Relaxed structures from a DFT study of CH3CHCH adsorbed on Ru(10-15)

They can include metastable forms and reference structures, such as a clean host or a free molecule. Learned potentials proposed many of the starting structures, and made any amorphous part.

A slab (C3H5Ru80), relaxed in rev-vdW-DF2 with the first 40 atoms held:
88
Lattice="12.5651 0 0 -1.1695 10.7792 0 0 0 25" pbc="T T F"
Ru 6.883 0.747 6
Ru 6.591 3.442 6
Ru 6.299 6.136 6
Ru 6.006 8.831 6
Ru 0.308 0.034 6.134
Ru 0.016 2.728 6.134
Ru -0.276 5.423 6.134
Ru -0.569 8.118 6.134
Ru 4.544 1.856 6.803
Ru 4.252 4.551 6.803
Ru 3.96 7.246 6.803
Ru 3.667 9.941 6.803
Ru 10.535 1.143 6.937
Ru 10.242 3.838 6.937
Ru 9.95 6.533 6.937
Ru 9.657 9.227 6.937
Ru 2.498 0.271 7.607
Ru 2.205 2.966 7.607
Ru 1.913 5.661 7.607
Ru 1.621 8.355 7.607
Ru 8.196 2.252 7.741
Ru 7.903 4.947 7.741
Ru 7.611 7.642 7.741
Ru 7.318 10.337 7.741
Ru 0.159 1.381 8.411
Ru -0.134 4.075 8.411
Ru -0.426 6.77 8.411
Ru -0.718 9.465 8.411
Ru 6.149 0.667 8.544
Ru 5.857 3.362 8.544
Ru 5.564 6.057 8.544
Ru 5.272 8.752 8.544
Ru 10.385 2.49 9.214
Ru 10.092 5.185 9.214
Ru 9.8 7.88 9.214
Ru 9.508 10.574 9.214
Ru 3.81 1.777 9.348
Ru 3.518 4.471 9.348
Ru 3.225 7.166 9.348
Ru 2.933 9.861 9.348
Ru 8.346 0.905 10.012
Ru 8.057 3.6 10.015
Ru 7.766 6.299 10.011
Ru 7.473 8.993 10.009
Ru 1.764 0.19 10.109
Ru 1.475 2.887 10.112
Ru 1.178 5.583 10.11
Ru 0.89 8.277 10.113
Ru 5.996 2.014 10.787
Ru 5.706 4.717 10.802
Ru 5.415 7.402 10.792
Ru 5.125 10.108 10.793
Ru 11.971 1.298 10.933
Ru 11.676 3.993 10.936
Ru 11.385 6.691 10.934
Ru 11.09 9.385 10.935
Ru 3.919 0.422 11.643
Ru 3.636 3.111 11.612
Ru 3.333 5.815 11.639
Ru 9.626 2.407 11.743
Ru 9.331 5.101 11.744
Ru 9.041 7.798 11.746
Ru 3.054 8.507 11.656
Ru 8.754 10.494 11.741
Ru 1.582 1.536 12.317
Ru 1.29 4.226 12.318
Ru 0.99 6.924 12.326
Ru 0.7 9.613 12.324
Ru 7.534 0.829 12.481
Ru 7.288 3.525 12.455
Ru 6.981 6.228 12.466
Ru 6.676 8.91 12.466
Ru 11.89 2.652 13.081
Ru 11.596 5.347 13.079
Ru 11.302 8.044 13.08
Ru 11.013 10.742 13.079
Ru 4.744 7.342 13.227
Ru 4.45 10.028 13.231
Ru 5.33 1.884 13.294
Ru 4.992 4.683 13.271
C 5.092 3.186 14.809
H 6.999 4.172 15.096
H 4.11 3.031 15.298
C 5.915 4.239 15.275
H 5.984 6.119 16.344
C 5.529 5.121 16.436
H 4.438 5.242 16.507
H 5.886 4.682 17.384

A slab (C3H5Ru80), relaxed in rev-vdW-DF2 with the first 40 atoms held:
88
Lattice="12.5651 0 0 -1.1695 10.7792 0 0 0 25" pbc="T T F"
Ru 6.883 0.747 6
Ru 6.591 3.442 6
Ru 6.299 6.136 6
Ru 6.006 8.831 6
Ru 0.308 0.034 6.134
Ru 0.016 2.728 6.134
Ru -0.276 5.423 6.134
Ru -0.569 8.118 6.134
Ru 4.544 1.856 6.803
Ru 4.252 4.551 6.803
Ru 3.96 7.246 6.803
Ru 3.667 9.941 6.803
Ru 10.535 1.143 6.937
Ru 10.242 3.838 6.937
Ru 9.95 6.533 6.937
Ru 9.657 9.227 6.937
Ru 2.498 0.271 7.607
Ru 2.205 2.966 7.607
Ru 1.913 5.661 7.607
Ru 1.621 8.355 7.607
Ru 8.196 2.252 7.741
Ru 7.903 4.947 7.741
Ru 7.611 7.642 7.741
Ru 7.318 10.337 7.741
Ru 0.159 1.381 8.411
Ru -0.134 4.075 8.411
Ru -0.426 6.77 8.411
Ru -0.718 9.465 8.411
Ru 6.149 0.667 8.544
Ru 5.857 3.362 8.544
Ru 5.564 6.057 8.544
Ru 5.272 8.752 8.544
Ru 10.385 2.49 9.214
Ru 10.092 5.185 9.214
Ru 9.8 7.88 9.214
Ru 9.508 10.574 9.214
Ru 3.81 1.777 9.348
Ru 3.518 4.471 9.348
Ru 3.225 7.166 9.348
Ru 2.933 9.861 9.348
Ru 8.348 0.907 10.008
Ru 8.056 3.607 10.011
Ru 7.756 6.294 9.984
Ru 7.469 8.986 10.012
Ru 1.768 0.194 10.113
Ru 1.476 2.889 10.115
Ru 1.183 5.582 10.112
Ru 0.89 8.284 10.112
Ru 5.998 2.008 10.798
Ru 5.704 4.709 10.805
Ru 5.409 7.404 10.805
Ru 5.124 10.107 10.794
Ru 11.966 1.291 10.938
Ru 11.676 4.003 10.95
Ru 11.399 6.685 10.942
Ru 11.096 9.371 10.95
Ru 3.929 0.432 11.639
Ru 3.643 3.119 11.644
Ru 3.338 5.811 11.639
Ru 3.054 8.506 11.647
Ru 9.624 2.415 11.739
Ru 8.75 10.489 11.742
Ru 9.357 5.071 11.785
Ru 9.051 7.834 11.772
Ru 1.571 1.533 12.323
Ru 1.286 4.227 12.333
Ru 1.013 6.933 12.316
Ru 0.732 9.649 12.327
Ru 7.557 0.821 12.472
Ru 7.236 3.478 12.475
Ru 6.947 6.211 12.522
Ru 6.644 8.934 12.473
Ru 11.895 2.636 13.088
Ru 11.669 5.354 13.13
Ru 11.342 7.994 13.117
Ru 11.028 10.742 13.084
Ru 5.314 1.939 13.236
Ru 5.002 4.622 13.235
Ru 4.708 7.34 13.237
Ru 4.432 10.025 13.23
C 8.942 6.42 13.323
H 7.956 6.284 14.029
C 10.048 6.725 14.265
H 10.558 5.708 14.613
H 9.106 8.32 15.383
C 9.693 7.411 15.585
H 10.596 7.691 16.148
H 9.087 6.746 16.226

A slab (C3H5Ru80), relaxed in rev-vdW-DF2 with the first 40 atoms held:
88
Lattice="12.5651 0 0 -1.1695 10.7792 0 0 0 25" pbc="T T F"
Ru 6.883 0.747 6
Ru 6.591 3.442 6
Ru 6.299 6.136 6
Ru 6.006 8.831 6
Ru 0.308 0.034 6.134
Ru 0.016 2.728 6.134
Ru -0.276 5.423 6.134
Ru -0.569 8.118 6.134
Ru 4.544 1.856 6.803
Ru 4.252 4.551 6.803
Ru 3.96 7.246 6.803
Ru 3.667 9.941 6.803
Ru 10.535 1.143 6.937
Ru 10.242 3.838 6.937
Ru 9.95 6.533 6.937
Ru 9.657 9.227 6.937
Ru 2.498 0.271 7.607
Ru 2.205 2.966 7.607
Ru 1.913 5.661 7.607
Ru 1.621 8.355 7.607
Ru 8.196 2.252 7.741
Ru 7.903 4.947 7.741
Ru 7.611 7.642 7.741
Ru 7.318 10.337 7.741
Ru 0.159 1.381 8.411
Ru -0.134 4.075 8.411
Ru -0.426 6.77 8.411
Ru -0.718 9.465 8.411
Ru 6.149 0.667 8.544
Ru 5.857 3.362 8.544
Ru 5.564 6.057 8.544
Ru 5.272 8.752 8.544
Ru 10.385 2.49 9.214
Ru 10.092 5.185 9.214
Ru 9.8 7.88 9.214
Ru 9.508 10.574 9.214
Ru 3.81 1.777 9.348
Ru 3.518 4.471 9.348
Ru 3.225 7.166 9.348
Ru 2.933 9.861 9.348
Ru 8.345 0.903 10.008
Ru 8.05 3.595 10.008
Ru 7.766 6.304 10.021
Ru 7.482 8.986 10.024
Ru 1.762 0.188 10.119
Ru 1.477 2.889 10.118
Ru 1.176 5.575 10.109
Ru 0.889 8.277 10.117
Ru 5.996 2.015 10.798
Ru 5.707 4.711 10.803
Ru 5.416 7.404 10.794
Ru 5.124 10.099 10.8
Ru 11.965 1.303 10.936
Ru 11.674 4 10.947
Ru 11.092 9.386 10.936
Ru 11.381 6.689 10.952
Ru 3.925 0.431 11.637
Ru 3.643 3.114 11.636
Ru 3.333 5.813 11.644
Ru 3.044 8.513 11.65
Ru 9.621 2.402 11.736
Ru 9.331 5.077 11.699
Ru 8.749 10.51 11.739
Ru 9.013 7.785 11.845
Ru 1.561 1.537 12.328
Ru 1.272 4.234 12.332
Ru 1.027 6.906 12.32
Ru 0.707 9.624 12.337
Ru 7.546 0.818 12.473
Ru 7.25 3.513 12.472
Ru 6.944 6.194 12.482
Ru 6.644 8.923 12.48
Ru 11.878 2.65 13.089
Ru 11.634 5.367 13.136
Ru 11.338 8.045 13.111
Ru 11.02 10.756 13.081
Ru 5.318 1.939 13.234
Ru 5.013 4.629 13.234
Ru 4.72 7.33 13.229
Ru 4.425 10.028 13.234
C 9.39 7.681 13.891
H 9.945 5.601 14.088
C 10.217 6.664 14.483
H 8.945 8.421 14.574
C 10.512 6.661 15.968
H 11.384 6.036 16.21
H 10.72 7.682 16.321
H 9.647 6.271 16.532

A slab (C3H5Ru80), relaxed in rev-vdW-DF2 with the first 40 atoms held:
88
Lattice="12.5651 0 0 -1.1695 10.7792 0 0 0 25" pbc="T T F"
Ru 6.883 0.747 6
Ru 6.591 3.442 6
Ru 6.299 6.136 6
Ru 6.006 8.831 6
Ru 0.308 0.034 6.134
Ru 0.016 2.728 6.134
Ru -0.276 5.423 6.134
Ru -0.569 8.118 6.134
Ru 4.544 1.856 6.803
Ru 4.252 4.551 6.803
Ru 3.96 7.246 6.803
Ru 3.667 9.941 6.803
Ru 10.535 1.143 6.937
Ru 10.242 3.838 6.937
Ru 9.95 6.533 6.937
Ru 9.657 9.227 6.937
Ru 2.498 0.271 7.607
Ru 2.205 2.966 7.607
Ru 1.913 5.661 7.607
Ru 1.621 8.355 7.607
Ru 8.196 2.252 7.741
Ru 7.903 4.947 7.741
Ru 7.611 7.642 7.741
Ru 7.318 10.337 7.741
Ru 0.159 1.381 8.411
Ru -0.134 4.075 8.411
Ru -0.426 6.77 8.411
Ru -0.718 9.465 8.411
Ru 6.149 0.667 8.544
Ru 5.857 3.362 8.544
Ru 5.564 6.057 8.544
Ru 5.272 8.752 8.544
Ru 10.385 2.49 9.214
Ru 10.092 5.185 9.214
Ru 9.8 7.88 9.214
Ru 9.508 10.574 9.214
Ru 3.81 1.777 9.348
Ru 3.518 4.471 9.348
Ru 3.225 7.166 9.348
Ru 2.933 9.861 9.348
Ru 8.347 0.906 10.006
Ru 8.053 3.606 10.012
Ru 7.756 6.295 9.987
Ru 7.469 8.985 10.013
Ru 1.767 0.194 10.115
Ru 1.478 2.887 10.113
Ru 1.182 5.586 10.114
Ru 0.89 8.282 10.114
Ru 6 2.01 10.797
Ru 5.705 4.71 10.805
Ru 5.407 7.404 10.805
Ru 5.122 10.108 10.794
Ru 11.964 1.298 10.942
Ru 11.676 4.004 10.947
Ru 11.407 6.686 10.934
Ru 11.098 9.367 10.95
Ru 3.928 0.431 11.637
Ru 3.645 3.119 11.643
Ru 3.334 5.815 11.64
Ru 3.051 8.505 11.649
Ru 9.624 2.415 11.74
Ru 8.75 10.487 11.736
Ru 9.35 5.067 11.778
Ru 9.042 7.835 11.768
Ru 1.572 1.538 12.324
Ru 1.296 4.225 12.325
Ru 1.01 6.931 12.321
Ru 0.726 9.646 12.326
Ru 7.557 0.822 12.471
Ru 7.235 3.479 12.477
Ru 6.944 6.21 12.523
Ru 6.64 8.937 12.474
Ru 11.902 2.658 13.085
Ru 11.665 5.323 13.127
Ru 11.038 10.751 13.079
Ru 5.313 1.938 13.235
Ru 4.998 4.621 13.236
Ru 4.705 7.34 13.238
Ru 11.314 8.029 13.152
Ru 4.43 10.025 13.231
C 8.934 6.425 13.32
H 7.952 6.326 14.037
C 10.085 6.604 14.229
H 10.433 5.616 14.705
H 10.799 8.651 14.925
C 10.142 7.726 15.241
H 9.159 8.196 15.399
H 10.6 7.416 16.189

A slab (C3H5Ru80), relaxed in rev-vdW-DF2 with the first 40 atoms held:
88
Lattice="12.5651 0 0 -1.1695 10.7792 0 0 0 25" pbc="T T F"
Ru 6.883 0.747 6
Ru 6.591 3.442 6
Ru 6.299 6.136 6
Ru 6.006 8.831 6
Ru 0.308 0.034 6.134
Ru 0.016 2.728 6.134
Ru -0.276 5.423 6.134
Ru -0.569 8.118 6.134
Ru 4.544 1.856 6.803
Ru 4.252 4.551 6.803
Ru 3.96 7.246 6.803
Ru 3.667 9.941 6.803
Ru 10.535 1.143 6.937
Ru 10.242 3.838 6.937
Ru 9.95 6.533 6.937
Ru 9.657 9.227 6.937
Ru 2.498 0.271 7.607
Ru 2.205 2.966 7.607
Ru 1.913 5.661 7.607
Ru 1.621 8.355 7.607
Ru 8.196 2.252 7.741
Ru 7.903 4.947 7.741
Ru 7.611 7.642 7.741
Ru 7.318 10.337 7.741
Ru 0.159 1.381 8.411
Ru -0.134 4.075 8.411
Ru -0.426 6.77 8.411
Ru -0.718 9.465 8.411
Ru 6.149 0.667 8.544
Ru 5.857 3.362 8.544
Ru 5.564 6.057 8.544
Ru 5.272 8.752 8.544
Ru 10.385 2.49 9.214
Ru 10.092 5.185 9.214
Ru 9.8 7.88 9.214
Ru 9.508 10.574 9.214
Ru 3.81 1.777 9.348
Ru 3.518 4.471 9.348
Ru 3.225 7.166 9.348
Ru 2.933 9.861 9.348
Ru 8.345 0.91 10.009
Ru 8.056 3.601 10.011
Ru 7.762 6.294 10.01
Ru 7.474 8.99 10.016
Ru 1.764 0.192 10.109
Ru 1.475 2.886 10.112
Ru 1.183 5.578 10.111
Ru 0.891 8.277 10.111
Ru 6.002 2.011 10.793
Ru 5.709 4.714 10.792
Ru 5.415 7.405 10.782
Ru 5.12 10.097 10.796
Ru 11.967 1.301 10.936
Ru 11.673 3.993 10.937
Ru 11.386 6.687 10.933
Ru 11.089 9.383 10.934
Ru 3.333 5.823 11.643
Ru 3.062 8.509 11.624
Ru 3.925 0.418 11.655
Ru 9.629 2.409 11.742
Ru 3.627 3.122 11.654
Ru 9.338 5.101 11.74
Ru 9.038 7.796 11.743
Ru 8.745 10.496 11.746
Ru 1.571 1.537 12.324
Ru 1.286 4.226 12.323
Ru 0.993 6.921 12.315
Ru 0.702 9.615 12.318
Ru 7.541 0.809 12.479
Ru 7.252 3.515 12.467
Ru 6.949 6.221 12.479
Ru 6.709 8.898 12.453
Ru 11.893 2.655 13.082
Ru 11.599 5.352 13.08
Ru 11.303 8.041 13.079
Ru 11.012 10.736 13.08
Ru 5.317 1.947 13.228
Ru 5.024 4.638 13.223
Ru 4.756 7.288 13.303
Ru 4.429 10.111 13.304
H 2.654 7.844 14.814
C 4.599 8.79 14.842
C 3.675 7.793 15.218
H 5.501 8.918 15.463
H 3.389 5.952 16.309
C 3.834 6.948 16.453
H 4.891 6.824 16.73
H 3.31 7.419 17.303
